Relaxed structures from a DFT study of gaseous CFI2; name: fluorodiiodomethyl radical

They can include metastable forms and fragments. An ion may have rearranged or come apart. Learned potentials proposed many of the starting structures.

The neutral form of CFI2 (1 C, 1 F and 2 I atoms, doublet), relaxed in ωB97X-D3(BJ):
4
pbc="F F F"
C -0.172 -0.103 -0.246
F 0.638 -0.852 -0.989
I 0.239 1.92 -0.32
I -0.704 -0.965 1.555

The cation of CFI2 (1 C, 1 F and 2 I atoms, charge +1, singlet), relaxed in ωB97X-D3(BJ):
4
pbc="F F F"
C 0.073 -0.08 -0.09
F 0.724 -0.809 -0.914
I 0.039 1.887 -0.428
I -0.837 -0.998 1.432

The anion of CFI2 (1 C, 1 F and 2 I atoms, charge -1, singlet), relaxed in ωB97X-D3(BJ):
4
pbc="F F F"
C -0.214 -0.31 -0.588
F 1.067 -0.743 -0.627
I 0.043 1.998 -0.339
I -0.896 -0.946 1.554
